Relaxed point defects in ScNa3Ge2Se6 (C2)

Each is one defect in a periodic cell, named by the atoms that it adds and removes. Nearby atoms may have rearranged, and its site needn't be the most stable one. Unless it was free, the lattice is the bulk crystal's, which may come from another functional.

Sc in place of one Se atom (Ge8Na12Sc5Se23, charge -1), loosely relaxed in r2SCAN+rVV10:
48
Lattice="-5.7497 5.9263 7.4848 -5.7497 -5.9263 7.4848 7.8436 5.9263 7.4865" pbc="T T T"
Ge -0.015 -0.071 1.125
Na -1.074 1.826 3.815
Se -0.223 4.063 5.442
Se -3.337 1.885 5.687
Se -0.034 -0.213 5.772
Se -3.559 -1.876 5.864
Ge -2.236 -0.034 6.711
Sc -2.35 3.949 6.965
Na 1.067 2.024 7.416
Sc -5.621 -1.934 7.55
Na -5.699 1.903 7.52
Sc 4.332 3.99 7.579
Ge 0.094 5.878 8.905
Se -1.266 3.1 9.149
Se -4.431 3.961 9.103
Se 2.308 4.034 9.119
Ge -2.096 0.044 9.188
Se -4.594 -0.223 9.299
Se -4.376 -4.228 9.376
Se 5.599 5.788 9.355
Sc -2.403 5.385 10.027
Na 3.225 2.1 11.072
Na 0.432 3.9 11.248
Na 0.177 8.104 11.241
Na -3.567 -2.089 11.27
Na -3.393 1.809 11.253
Na -7.085 3.777 11.377
Se -2.366 4.309 12.568
Se -9.306 -0.139 12.86
Se -5.553 2.095 13.142
Se -2.143 8.027 13.13
Se -2.518 -0.216 13.303
Se 1.134 2.108 13.279
Se 1.154 5.802 13.251
Se 0.831 9.938 13.28
Ge -1.167 5.969 13.721
Ge -4.838 -0.045 14.07
Na -8.032 1.796 14.654
Na -1.359 1.939 14.876
Sc -4.892 3.77 15.144
Ge -1.3 5.84 16.109
Se -3.764 1.908 16.528
Se -6.984 3.607 16.67
Se -0.035 3.902 16.663
Se -3.58 5.703 16.746
Se -0.277 7.903 16.712
Na -2.428 3.575 18.516
Ge -3.658 5.917 21.201

Sc in place of one Se atom (Ge8Na12Sc5Se23, charge +2, atomic moments summing to 0.7 μB), loosely relaxed in r2SCAN+rVV10:
48
Lattice="-5.7497 5.9263 7.4848 -5.7497 -5.9263 7.4848 7.8436 5.9263 7.4865" pbc="T T T"
Na -1.402 2.051 3.603
Se -0.09 -0.223 5.524
Se -3.437 2.075 5.632
Se -0.125 3.977 5.591
Se -3.694 -1.956 5.656
Ge -2.437 -0.02 6.138
Sc -2.185 3.928 7.151
Na 1.018 1.937 7.418
Sc 4.48 4.043 7.565
Ge -2.336 -0.012 8.511
Ge 1.027 5.858 8.937
Se -1.611 2.156 9.132
Ge -5.543 5.514 9.059
Se -1.055 -1.869 9.179
Se -4.613 -0.222 9.166
Se 2.354 3.87 9.201
Se -1.7 5.582 9.299
Se 5.617 5.657 9.346
Se -4.795 -3.978 9.421
Na -3.474 -1.974 11.141
Na -0.015 3.45 11.142
Sc -3.596 6.086 11.125
Na -3.595 1.724 11.218
Na 3.225 1.864 11.196
Na 0.053 8.054 11.179
Na -7.217 3.584 11.312
Se -2.731 4.07 12.881
Se -2.335 7.822 12.86
Se 0.98 5.563 12.953
Se -9.215 -0.208 13.117
Se -2.48 -0.208 13.235
Se -5.698 1.997 13.215
Se 0.827 9.913 13.311
Se 1.218 1.889 13.391
Ge -1.261 5.811 13.609
Ge -4.742 -0.052 13.989
Na 2 7.674 14.795
Sc -4.742 3.861 14.934
Sc 2.08 3.901 14.932
Na -1.242 1.848 14.956
Na -8.141 1.95 14.969
Ge -1.346 5.883 15.995
Se -3.62 2.106 16.613
Se -0.053 4.02 16.603
Se -3.606 5.75 16.639
Se -0.32 7.92 16.593
Na -2.589 3.861 18.662
Ge -3.546 5.755 21.6

Sc in place of one Se atom (Ge8Na12Sc5Se23, charge +4, atomic moments summing to 0.6 μB), loosely relaxed in r2SCAN+rVV10:
48
Lattice="-5.7497 5.9263 7.4848 -5.7497 -5.9263 7.4848 7.8436 5.9263 7.4865" pbc="T T T"
Na -1.435 2.031 3.595
Se -0.085 -0.267 5.482
Se -0.102 3.92 5.526
Se -3.708 -1.947 5.664
Se -3.44 2.086 5.655
Ge -2.448 -0.014 6.135
Sc -2.12 3.893 7.14
Na 1.028 1.928 7.49
Sc 4.409 4.028 7.538
Ge -2.312 -0.001 8.51
Ge 0.993 5.853 8.699
Ge -5.588 5.496 9.035
Se -1.56 2.167 9.119
Se -1.042 -1.857 9.18
Se -4.589 -0.207 9.173
Se 2.297 3.994 9.285
Se -1.413 5.643 9.301
Se 5.622 5.675 9.304
Se -4.748 -4.066 9.499
Na -3.417 -1.963 11.11
Na -3.602 1.785 11.152
Na 3.194 1.838 11.212
Na -0.045 3.423 11.189
Na 0.021 8.043 11.218
Na -7.275 3.537 11.306
Sc -3.55 6.152 11.278
Se -2.716 4.074 12.879
Se -2.322 7.839 12.936
Se 1 5.558 12.965
Se -9.205 -0.201 13.173
Se -2.455 -0.18 13.21
Se -5.715 2 13.153
Se 0.806 9.91 13.331
Se 1.212 1.911 13.432
Ge -1.228 5.789 13.648
Ge -4.755 -0.062 13.791
Na 2.005 7.68 14.838
Sc -4.777 3.854 14.908
Na -1.297 1.897 14.987
Na -8.118 1.977 14.973
Sc 2.086 3.958 14.951
Ge -1.366 5.865 16.028
Se -0.034 4.036 16.643
Se -0.398 7.947 16.58
Se -3.762 2.022 16.657
Se -3.623 5.671 16.658
Na -2.56 3.805 18.666
Ge -3.575 5.762 21.492

Ge in place of one Na atom (Ge9Na11Sc4Se24, charge +1), relaxed in r2SCAN+rVV10:
48
Lattice="-5.7497 5.9263 7.4848 -5.7497 -5.9263 7.4848 7.8436 5.9263 7.4865" pbc="T T T"
Ge -0.034 -0.028 1.169
Na -1.182 1.984 3.742
Se -0.109 -0.196 5.617
Se -3.663 -1.922 5.72
Se -0.246 4.007 5.693
Se -3.395 2.054 5.805
Ge -2.364 -0.059 6.321
Na 1.047 1.936 7.481
Sc -2.301 3.945 7.478
Sc 4.405 3.943 7.477
Ge -2.336 -0.023 8.682
Ge 1.056 5.881 8.663
Se -4.757 -3.909 9.246
Se -1.369 2.065 9.233
Se -4.524 3.918 9.16
Se -1.029 -1.879 9.282
Se -4.627 -0.172 9.309
Se 2.349 4.001 9.258
Se -1.218 5.712 9.335
Se 5.555 5.729 9.317
Na -3.534 -2.198 11.217
Na -3.508 2 11.237
Na 3.279 1.981 11.217
Na -0.112 3.718 11.22
Na -0.147 7.924 11.208
Na -6.983 3.725 11.251
Se -9.207 -0.199 13.122
Se -2.43 -0.211 13.111
Se 0.964 5.756 13.134
Se 1.1 2.016 13.197
Se -5.674 2.055 13.214
Se -2.627 4.042 13.156
Se -2.293 7.994 13.208
Se 0.877 9.842 13.276
Ge -4.706 -0.039 13.778
Ge -1.328 5.904 13.757
Na -1.327 1.962 14.946
Na -8.075 1.956 14.992
Sc -4.7 3.931 14.963
Sc 2.094 3.916 14.964
Ge 2.092 7.976 14.962
Ge -1.289 5.869 16.118
Se -0.254 7.98 16.636
Se -3.734 2.052 16.714
Se 0.012 4.007 16.719
Se -3.541 5.728 16.825
Na -2.419 3.72 18.675
Ge -3.617 5.899 21.268

Ge in place of one Na atom (Ge9Na11Sc4Se24, charge +3), loosely relaxed in r2SCAN+rVV10:
48
Lattice="-5.7497 5.9263 7.4848 -5.7497 -5.9263 7.4848 7.8436 5.9263 7.4865" pbc="T T T"
Ge -0.089 -0.065 1.194
Na -1.18 1.958 3.752
Se -0.167 -0.154 5.627
Se -3.693 -1.956 5.73
Se -0.28 4.001 5.714
Se -3.575 2.035 5.9
Ge -2.426 -0.077 6.314
Na 1.034 1.933 7.486
Sc -2.285 3.974 7.502
Sc 4.354 3.973 7.473
Ge -2.362 0.03 8.673
Ge 1.049 5.897 8.68
Se -4.62 3.808 9.129
Se -4.715 -3.973 9.235
Se -4.735 -0.007 9.173
Se -1.366 2.085 9.233
Se -1.103 -1.861 9.269
Se 2.348 3.999 9.26
Se -1.235 5.73 9.344
Se 5.511 5.733 9.334
Na -3.561 -2.189 11.216
Na 3.236 1.963 11.237
Na -0.124 3.727 11.248
Na -0.223 7.957 11.191
Na -3.464 2.03 11.273
Na -7.03 3.728 11.286
Se -9.196 -0.188 13.132
Se -2.445 -0.194 13.118
Se 1.032 1.951 13.239
Se -5.652 2.077 13.204
Se -2.57 4.059 13.193
Se -2.316 8.008 13.231
Se 1.056 5.923 13.291
Se 0.938 9.735 13.332
Ge -4.729 -0.027 13.782
Ge -1.316 5.954 13.786
Na -8.055 1.966 14.958
Na -1.378 1.963 15.001
Sc 2.083 3.809 14.979
Sc -4.715 3.956 14.972
Ge 2.084 7.938 14.971
Ge -1.251 5.851 16.147
Se -0.105 7.963 16.562
Se -3.785 2.078 16.746
Se 0.014 3.973 16.737
Se -3.511 5.776 16.828
Na -2.403 3.728 18.659
Ge -3.592 5.861 21.278

Ge in place of one Na atom (Ge9Na11Sc4Se24, charge -1), relaxed in r2SCAN+rVV10:
48
Lattice="-5.7497 5.9263 7.4848 -5.7497 -5.9263 7.4848 7.8436 5.9263 7.4865" pbc="T T T"
Ge 0.029 -0.033 1.847
Na -1.159 2.043 3.655
Se -3.679 -1.888 5.625
Se -0.122 -0.225 5.632
Se -3.353 2.062 5.708
Se -0.225 3.987 5.654
Ge -2.388 -0.053 6.29
Na 1.059 1.906 7.371
Ge -5.686 2.057 7.423
Sc -2.309 3.918 7.481
Sc 4.433 4.004 7.542
Ge -2.35 -0.02 8.661
Ge 1.05 5.84 8.669
Se -4.413 3.636 9
Se -4.603 -3.662 9.082
Se -1.037 -1.906 9.228
Se -1.225 1.985 9.182
Se 2.228 3.873 9.225
Se 5.268 5.792 9.214
Se -4.627 -0.092 9.31
Se -1.227 5.712 9.331
Na -3.558 -2.147 11.183
Na -3.459 1.99 11.172
Na -0.085 3.646 11.235
Na -7.079 3.803 11.199
Na -0.117 7.989 11.247
Na 3.248 1.856 11.291
Se 0.922 5.732 13.006
Se -2.435 -0.206 13.072
Se -2.649 4.044 13.129
Se -5.66 2.044 13.17
Se -2.298 8.012 13.17
Se -9.258 -0.2 13.284
Se 1.138 1.968 13.319
Se 0.915 9.903 13.415
Ge -1.326 5.923 13.685
Ge -4.701 -0.058 13.766
Na -8.048 1.951 14.913
Na -1.333 1.97 14.898
Sc -4.711 3.906 14.95
Sc 2.107 3.904 14.95
Ge -1.281 5.886 16.057
Se -0.249 7.969 16.646
Se -3.742 2.041 16.711
Se -0.025 4.013 16.687
Se -3.544 5.735 16.759
Na -2.504 3.836 18.744
Ge -3.605 5.921 21.799

Ge in place of one Na atom (Ge9Na11Sc4Se24, charge -3), loosely relaxed in r2SCAN+rVV10:
48
Lattice="-5.7497 5.9263 7.4848 -5.7497 -5.9263 7.4848 7.8436 5.9263 7.4865" pbc="T T T"
Ge 0 0.007 1.244
Ge -2.183 1.969 4.436
Se -3.54 -1.894 5.733
Se -0.59 3.398 5.728
Se 0.379 -0.371 5.755
Ge -2.019 0.025 5.964
Se -4.006 2.271 6.091
Sc -5.648 -1.944 7.445
Sc -2.481 3.86 7.427
Sc 4.406 4.028 7.422
Na 1.051 1.819 7.554
Na -5.983 1.961 7.862
Ge 0.994 5.8 8.232
Ge -2.253 0.045 8.396
Se 2.273 3.976 9.126
Se -1.031 -1.855 9.191
Se -4.485 -0.201 9.224
Se -1.213 5.725 9.188
Se -4.81 -3.812 9.261
Se -1.409 2.082 9.28
Se 5.575 5.652 9.337
Se -4.48 4.076 9.409
Na -0.119 7.867 11.118
Na -3.42 -2.095 11.189
Na -0.052 3.834 11.16
Na -3.468 2.008 11.321
Na 3.246 2.111 11.307
Na -6.796 3.762 11.292
Se -9.239 -0.088 13.117
Ge -4.72 -0.192 13.23
Se 0.984 5.795 13.16
Se -2.265 7.994 13.16
Se 0.805 9.93 13.24
Se -2.169 -0.032 13.264
Se -5.714 2.071 13.279
Se 1.117 2.087 13.257
Se -2.349 3.85 13.31
Ge -1.296 5.899 13.801
Na -8.102 1.969 14.999
Sc -4.613 3.813 14.99
Na -1.164 1.964 15.205
Ge -1.273 5.933 16.18
Se -3.724 1.875 16.666
Se 0.12 4.152 16.78
Se -0.458 8.063 16.814
Se -3.528 5.681 16.864
Na -2.551 3.762 18.738
Ge -3.656 5.901 21.31

Ge in place of one Na atom (Ge9Na11Sc4Se24, charge +2, atomic moments summing to 0.7 μB), relaxed in r2SCAN+rVV10:
48
Lattice="-5.7497 5.9263 7.4848 -5.7497 -5.9263 7.4848 7.8436 5.9263 7.4865" pbc="T T T"
Ge -0.068 -0.043 1.188
Na -1.181 1.972 3.752
Se -0.144 -0.176 5.629
Se -3.683 -1.938 5.731
Se -0.27 4.003 5.708
Se -3.488 2.046 5.852
Ge -2.401 -0.064 6.32
Na 1.035 1.936 7.494
Sc -2.301 3.961 7.492
Sc 4.376 3.956 7.484
Ge -2.345 0.002 8.68
Ge 1.047 5.889 8.677
Se -4.742 -3.934 9.241
Se -4.675 -0.09 9.243
Se -1.374 2.078 9.237
Se -4.576 3.873 9.153
Se -1.071 -1.875 9.28
Se 2.343 4.002 9.267
Se -1.232 5.724 9.343
Se 5.529 5.731 9.337
Na -3.557 -2.184 11.221
Na 3.245 1.973 11.226
Na -0.13 3.729 11.242
Na -0.196 7.954 11.207
Na -3.485 2.019 11.267
Na -7.029 3.721 11.282
Se -9.209 -0.192 13.128
Se -2.446 -0.202 13.125
Se 1.057 1.993 13.227
Se -5.667 2.065 13.213
Se -2.605 4.048 13.185
Se 0.997 5.833 13.213
Se -2.315 8.003 13.225
Se 0.9 9.804 13.309
Ge -4.727 -0.035 13.787
Ge -1.334 5.929 13.778
Na -8.069 1.957 14.974
Na -1.357 1.953 14.987
Sc -4.715 3.944 14.973
Sc 2.081 3.869 14.975
Ge 2.078 7.951 14.972
Ge -1.286 5.863 16.139
Se -0.197 7.97 16.612
Se -3.77 2.065 16.736
Se 0.001 3.993 16.731
Se -3.541 5.749 16.835
Na -2.408 3.724 18.665
Ge -3.612 5.887 21.276

Ge in place of one Na atom (Ge9Na11Sc4Se24, charge -2, atomic moments summing to 0.6 μB), loosely relaxed in r2SCAN+rVV10:
48
Lattice="-5.7497 5.9263 7.4848 -5.7497 -5.9263 7.4848 7.8436 5.9263 7.4865" pbc="T T T"
Ge -0.008 0.009 1.239
Ge -2.077 1.986 4.413
Se -3.558 -1.899 5.719
Se -0.425 3.633 5.669
Ge -2.051 0.013 5.941
Se -3.93 2.32 6.033
Sc -2.45 3.913 7.412
Sc 4.41 3.955 7.441
Sc -5.663 -1.952 7.45
Na 1.053 1.832 7.491
Na -5.947 1.955 7.79
Ge -2.265 0.034 8.372
Ge 0.999 5.83 8.52
Se -1.029 -1.855 9.175
Se -4.493 -0.199 9.224
Se -1.387 2.09 9.196
Se 2.285 3.957 9.185
Se -4.819 -3.82 9.258
Se -1.238 5.744 9.297
Se 5.553 5.657 9.305
Se -4.468 4.077 9.362
Na -3.459 -2.152 11.173
Na -3.466 1.983 11.243
Na -6.838 3.743 11.241
Na -0.092 3.763 11.191
Na -0.116 7.927 11.182
Na 3.259 2.088 11.306
Se -9.229 -0.054 13.133
Se 0.991 5.774 13.14
Se -2.352 -0.164 13.17
Se -5.674 2.035 13.215
Se -5.41 5.488 13.217
Se -2.271 7.955 13.171
Se 0.769 9.975 13.224
Se 1.101 2.075 13.251
Se -2.376 3.836 13.29
Ge -4.75 -0.141 13.596
Ge -1.283 5.865 13.785
Na -8.095 1.99 14.993
Sc -4.601 3.825 15.011
Na -1.187 1.944 15.145
Ge -1.27 5.904 16.158
Se -3.688 1.922 16.752
Se 0.102 4.121 16.783
Se -3.534 5.695 16.831
Se -0.438 8.036 16.784
Na -2.543 3.827 18.749
Ge -3.654 5.918 21.315

Ge in place of one Sc atom (Ge9Na12Sc3Se24, charge -3), relaxed in r2SCAN+rVV10:
48
Lattice="-5.7497 5.9263 7.4848 -5.7497 -5.9263 7.4848 7.8436 5.9263 7.4865" pbc="T T T"
Ge 0.017 -0.041 1.188
Na -1.235 1.989 3.813
Se -3.559 -1.963 5.692
Se -0.086 -0.074 5.711
Se -3.496 1.96 5.781
Se -0.375 3.753 5.866
Ge -2.375 -0.047 6.352
Sc 4.454 3.988 7.429
Ge -5.728 -2.073 7.487
Sc -2.36 3.914 7.452
Na -5.759 1.804 7.602
Na 1.056 1.951 7.582
Ge 1.043 5.891 8.164
Ge -2.369 -0.016 8.739
Se 2.334 4.087 9.13
Se -1.179 5.719 9.158
Se -4.757 -3.907 9.328
Se -1.047 -1.873 9.331
Se -1.396 2.071 9.303
Se -4.489 3.976 9.275
Se 5.598 5.736 9.368
Se -4.575 -0.163 9.506
Na -0.002 3.839 11.093
Na -0.147 7.842 11.14
Na 3.246 2.07 11.181
Na -3.43 -2.129 11.304
Na -3.509 2.028 11.338
Na -6.882 3.805 11.262
Se 0.911 5.803 13.008
Se -9.24 -0.191 13.114
Ge -4.757 -0.041 13.139
Se 1.095 2.012 13.153
Se -2.591 4.025 13.225
Se -2.311 7.971 13.227
Se -2.081 -0.168 13.252
Se 0.953 9.768 13.264
Se -5.869 2.258 13.357
Ge -1.287 5.902 13.799
Na -8.151 1.957 15.047
Na -1.276 1.978 15.015
Sc -4.739 3.925 14.956
Ge -1.294 5.887 16.19
Se -3.772 2.015 16.595
Se -3.578 5.769 16.829
Se -0.317 7.976 16.76
Se -0.112 3.987 16.862
Na -2.525 3.677 18.673
Ge -3.674 5.859 21.252

Ge in place of one Se atom (Ge9Na12Sc4Se23, charge +2), relaxed in r2SCAN+rVV10:
48
Lattice="-5.7497 5.9263 7.4848 -5.7497 -5.9263 7.4848 7.8436 5.9263 7.4865" pbc="T T T"
Ge 0.038 0.378 1.543
Na -1.395 2.093 3.696
Se -3.655 -1.918 5.606
Se -0.063 -0.161 5.587
Se -3.409 2.093 5.738
Se -0.262 3.999 5.697
Ge -2.406 -0.008 6.187
Na 1.057 1.991 7.494
Sc -2.325 3.939 7.46
Sc 4.454 3.996 7.543
Ge -2.328 -0.055 8.557
Ge 1.085 5.929 8.694
Se -1.068 -1.94 9.155
Se -4.614 -0.355 9.166
Se -1.418 2.033 9.206
Se 2.325 4.033 9.299
Se -1.267 5.776 9.301
Se -4.5 4.097 9.359
Se 5.537 5.74 9.355
Na -3.565 1.783 11.134
Ge -3.616 5.71 11.09
Na -3.581 -2.178 11.161
Na 3.241 1.859 11.218
Na -7.037 3.703 11.217
Na -0.025 3.658 11.15
Na -0.056 8.218 11.258
Se 0.961 5.9 12.905
Se -2.585 4.119 12.977
Se -2.471 -0.226 13.131
Se -5.626 2.067 13.148
Se -9.238 -0.177 13.234
Se -2.276 8.068 13.171
Se 1.141 2.068 13.252
Se 0.849 10.061 13.383
Ge -1.273 6.008 13.707
Ge -4.738 -0.045 13.794
Sc 1.992 4.186 14.609
Na -8.023 1.978 14.816
Na -1.277 1.855 14.945
Sc -4.721 3.919 14.92
Na 2.05 7.887 15.001
Ge -1.259 5.87 16.08
Se 0.059 3.972 16.547
Se -3.698 2.107 16.679
Se -3.532 5.684 16.705
Se -0.347 7.953 16.708
Na -2.629 3.848 18.81
Ge -3.601 5.978 21.597

Ge in place of one Se atom (Ge9Na12Sc4Se23, charge +4), relaxed in r2SCAN+rVV10:
48
Lattice="-5.7497 5.9263 7.4848 -5.7497 -5.9263 7.4848 7.8436 5.9263 7.4865" pbc="T T T"
Na -1.287 2.063 3.718
Se -3.68 -1.903 5.622
Se -0.087 -0.169 5.575
Se -3.406 2.1 5.719
Se -0.289 4.061 5.666
Ge -2.41 0.004 6.192
Sc -2.293 3.913 7.439
Na 1.013 1.971 7.466
Na -5.711 1.83 7.562
Sc 4.302 3.974 7.623
Ge -6.136 5.323 8.477
Ge -2.335 -0.043 8.563
Ge 1.028 5.972 8.731
Se -1.038 -1.879 9.212
Se -4.61 -0.398 9.198
Se -1.452 2.058 9.214
Se 2.213 4.022 9.298
Se -1.345 5.818 9.289
Se -4.443 3.927 9.4
Se 5.429 5.693 9.512
Na 3.198 1.993 11.104
Na -0.093 3.752 11.083
Ge -3.57 5.752 11.114
Na -3.47 -2.108 11.196
Na -3.52 1.668 11.212
Na -7.114 3.555 11.338
Na 0.023 8.344 11.363
Se -2.607 4.199 12.872
Se 0.973 5.941 12.877
Se -2.458 -0.215 13.229
Se -9.124 -0.078 13.161
Se -5.582 2.099 13.178
Se 1.055 2.156 13.203
Se -2.272 8.094 13.176
Ge -1.25 6.043 13.692
Se 0.979 10.125 13.741
Ge -4.754 -0.02 13.834
Ge 2.313 0.349 13.886
Sc 1.988 4.271 14.614
Na -7.97 2.064 14.862
Na -1.328 1.859 14.994
Sc -4.737 3.958 14.951
Ge -1.271 5.866 16.064
Se 0.049 3.955 16.532
Se -3.73 2.128 16.723
Se -3.527 5.699 16.731
Se -0.332 7.946 16.668
Na -2.272 3.839 18.632

Ge in place of one Se atom (Ge9Na12Sc4Se23, charge -2), loosely relaxed in r2SCAN+rVV10:
48
Lattice="-5.7497 5.9263 7.4848 -5.7497 -5.9263 7.4848 7.8436 5.9263 7.4865" pbc="T T T"
Ge -0.022 -0.035 1.116
Na -1.173 1.891 3.795
Se -0.235 4.041 5.547
Se -0.064 -0.217 5.738
Se -3.612 -1.847 5.83
Se -3.326 1.953 5.754
Ge -2.27 -0.033 6.684
Sc -2.418 4.042 7.182
Sc 4.446 3.922 7.444
Na -5.71 1.917 7.541
Na 0.963 2.014 7.488
Sc -5.692 -1.944 7.566
Ge 0.869 5.818 8.742
Ge -2.047 0.019 9.144
Se -4.795 -3.899 9.229
Se -1.338 2.881 9.247
Se -4.499 4.028 9.158
Se 2.413 4.007 9.157
Se -4.557 -0.216 9.305
Se 5.564 5.737 9.27
Ge -1.511 5.558 9.414
Na -3.504 -2.206 11.179
Na -3.43 2.015 11.152
Na 3.241 2.123 11.195
Na -0.072 7.844 11.196
Na -6.973 3.807 11.287
Na 0.123 3.907 11.328
Se -9.323 -0.13 12.899
Se -2.385 -0.236 13.105
Se -5.601 2.034 13.125
Se 1.102 2.112 13.224
Se -2.593 3.98 13.22
Se -2.287 7.964 13.208
Se 0.826 9.908 13.164
Se 0.97 5.784 13.258
Ge -4.674 -0.064 13.833
Ge -1.346 5.872 13.811
Na -8.14 1.821 14.759
Na -1.293 1.942 14.93
Sc -4.738 3.817 15.015
Ge -1.354 5.878 16.183
Se -3.63 1.944 16.638
Se -6.896 3.594 16.601
Se -0.328 7.959 16.727
Se -0.044 4.007 16.767
Se -3.636 5.709 16.832
Na -2.506 3.617 18.666
Ge -3.703 5.922 21.198

Ge in place of one Se atom (Ge9Na12Sc4Se23, charge -4), loosely relaxed in r2SCAN+rVV10:
48
Lattice="-5.7497 5.9263 7.4848 -5.7497 -5.9263 7.4848 7.8436 5.9263 7.4865" pbc="T T T"
Ge -0.036 0.006 1.176
Na -1.186 1.961 3.768
Se -0.239 4.011 5.641
Se -0.078 -0.218 5.702
Se -3.498 -1.986 5.828
Se -3.316 1.964 5.777
Se 3.224 2.204 5.849
Ge -2.275 -0.085 6.653
Sc -2.413 4.01 7.262
Sc 4.409 3.878 7.398
Sc -5.711 -1.877 7.497
Na -5.699 1.926 7.607
Na 0.921 1.994 7.6
Ge 0.891 5.832 8.791
Ge -2.023 0.009 9.125
Se -4.516 4.045 9.207
Se 2.45 4.051 9.24
Se -4.778 -3.875 9.261
Se -4.519 -0.202 9.347
Se 5.557 5.764 9.318
Se -1.329 2.902 9.373
Ge -1.477 5.562 9.469
Na 3.268 1.929 11.091
Na -3.487 -2.133 11.241
Na -3.51 2.014 11.229
Na -7.029 3.738 11.244
Na 0.405 4.01 11.312
Na -0.041 7.883 11.302
Se -9.31 -0.14 12.996
Ge -1.438 5.822 13.042
Se -2.383 -0.107 13.135
Se -5.812 1.949 13.192
Se 1.1 2.089 13.196
Se 0.858 9.899 13.196
Se 1.272 5.819 13.331
Se -2.761 3.724 13.38
Ge -4.685 -0.039 13.871
Na -8.175 1.787 14.912
Na -1.288 1.926 15.025
Sc -4.753 3.822 15.012
Ge -1.353 5.86 15.618
Se -0.046 4.063 16.633
Se -0.366 7.923 16.581
Se -3.666 1.957 16.739
Se -6.924 3.584 16.699
Se -3.598 5.704 16.68
Na -2.386 3.744 18.57
Ge -3.709 5.925 21.251

Ge in place of one Se atom (Ge9Na12Sc4Se23, charge +3, atomic moments summing to 0.6 μB), relaxed in r2SCAN+rVV10:
48
Lattice="-5.7497 5.9263 7.4848 -5.7497 -5.9263 7.4848 7.8436 5.9263 7.4865" pbc="T T T"
Ge -0.092 0.074 1.42
Na -1.394 2.111 3.714
Se -3.656 -1.917 5.62
Se -0.074 -0.15 5.578
Se -3.415 2.098 5.748
Se -0.273 4.028 5.698
Ge -2.405 0 6.192
Na 1.051 1.992 7.49
Sc -2.309 3.919 7.469
Sc 4.422 3.975 7.549
Ge -2.332 -0.049 8.56
Ge 1.084 5.946 8.712
Se -1.053 -1.91 9.177
Se -4.613 -0.359 9.181
Se -1.422 2.04 9.215
Se 2.326 4.044 9.304
Se -1.286 5.793 9.304
Se -4.481 4.009 9.401
Se 5.476 5.718 9.462
Na -0.033 3.685 11.123
Ge -3.576 5.72 11.078
Na -3.544 -2.142 11.185
Na -3.544 1.725 11.172
Na 3.236 1.904 11.181
Na -0.051 8.203 11.241
Na -7.058 3.634 11.273
Se -2.601 4.176 12.909
Se 0.975 5.909 12.887
Se -2.466 -0.221 13.175
Se -9.216 -0.149 13.233
Se -5.609 2.081 13.168
Se -2.258 8.083 13.172
Se 1.118 2.099 13.251
Se 0.854 10.082 13.395
Ge -1.252 6.025 13.7
Ge -4.742 -0.033 13.814
Sc 2.006 4.23 14.618
Na -7.998 2.006 14.839
Sc -4.735 3.944 14.93
Na -1.295 1.851 14.957
Na 2.058 7.876 14.993
Ge -1.257 5.865 16.073
Se 0.056 3.958 16.529
Se -3.697 2.122 16.681
Se -3.523 5.694 16.709
Se -0.334 7.95 16.691
Na -2.573 3.832 18.778
Ge -3.592 6.028 21.438

Ge in place of one Se atom (Ge9Na12Sc4Se23, charge -1, atomic moments summing to 0.5 μB), loosely relaxed in r2SCAN+rVV10:
48
Lattice="-5.7497 5.9263 7.4848 -5.7497 -5.9263 7.4848 7.8436 5.9263 7.4865" pbc="T T T"
Ge -0.016 -0.031 1.125
Na -1.179 1.867 3.773
Se -0.277 4.034 5.564
Se -0.071 -0.231 5.732
Se -3.375 1.906 5.7
Se -3.634 -1.835 5.818
Ge -2.275 -0.053 6.675
Sc -2.508 3.927 7.112
Na -5.75 1.907 7.528
Na 1.006 2.004 7.471
Sc 4.463 3.912 7.452
Sc -5.701 -1.94 7.568
Ge 0.987 5.826 8.833
Ge -2.061 0.031 9.134
Se -4.483 4.02 9.136
Se -4.782 -3.898 9.237
Se -1.3 2.94 9.2
Se 2.453 3.987 9.212
Se -4.559 -0.206 9.303
Ge -1.478 5.541 9.305
Se 5.576 5.725 9.28
Na -3.53 -2.186 11.195
Na -3.456 2.014 11.155
Na 3.272 2.084 11.224
Na -0.014 7.951 11.216
Na -6.995 3.781 11.295
Na 0.189 3.832 11.321
Se -9.299 -0.134 12.934
Se -2.475 -0.247 13.178
Se -5.63 2.016 13.176
Se 1.116 2.109 13.24
Se -2.588 3.984 13.194
Se 0.961 5.778 13.209
Se -2.274 7.966 13.185
Se 0.805 9.952 13.16
Ge -1.341 5.873 13.797
Ge -4.754 -0.082 13.889
Na -8.194 1.908 14.759
Na -1.283 1.939 14.928
Sc -4.734 3.843 15.009
Ge -1.35 5.873 16.168
Se -6.888 3.63 16.611
Se -3.599 1.97 16.663
Se -0.326 7.95 16.723
Se -0.041 4.008 16.762
Se -3.633 5.713 16.823
Na -2.488 3.669 18.664
Ge -3.691 5.93 21.213

Ge in place of one Se atom (Ge9Na12Sc4Se23, charge -3, atomic moments summing to 0.7 μB), loosely relaxed in r2SCAN+rVV10:
48
Lattice="-5.7497 5.9263 7.4848 -5.7497 -5.9263 7.4848 7.8436 5.9263 7.4865" pbc="T T T"
Ge -0.033 -0.004 1.176
Na -1.2 1.947 3.774
Se -0.082 -0.227 5.703
Se -0.257 4.015 5.658
Se -3.547 -1.927 5.83
Se -3.321 1.972 5.791
Ge -2.273 -0.067 6.667
Sc -2.429 4.003 7.298
Sc 4.44 3.89 7.418
Sc -5.716 -1.901 7.519
Na 0.954 1.988 7.549
Na -5.721 1.937 7.564
Ge 0.9 5.839 8.833
Ge -2.037 0.015 9.134
Se -4.522 4.036 9.219
Se 2.448 4.024 9.207
Se -4.795 -3.873 9.265
Se -4.54 -0.198 9.315
Se 5.554 5.753 9.302
Se -1.323 2.911 9.389
Ge -1.485 5.561 9.564
Na 3.284 1.928 11.098
Na -3.508 -2.134 11.212
Na -3.515 1.986 11.214
Na -7.044 3.743 11.258
Na 0.433 3.941 11.292
Na -0.016 7.929 11.28
Se -9.287 -0.145 13.005
Ge -1.401 5.817 13.149
Se -2.443 -0.153 13.163
Se -5.773 1.968 13.202
Se 1.121 2.087 13.21
Se -2.421 8.093 13.238
Se 0.842 9.936 13.178
Se -2.726 3.763 13.31
Se 1.168 5.806 13.274
Ge -4.726 -0.049 13.91
Na -8.186 1.816 14.895
Na -1.277 1.928 14.985
Sc -4.754 3.83 15.013
Ge -1.364 5.861 15.678
Se -0.054 4.062 16.63
Se -0.36 7.915 16.577
Se -3.638 1.965 16.711
Se -6.912 3.598 16.677
Se -3.6 5.708 16.681
Na -2.382 3.739 18.579
Ge -3.684 5.926 21.256
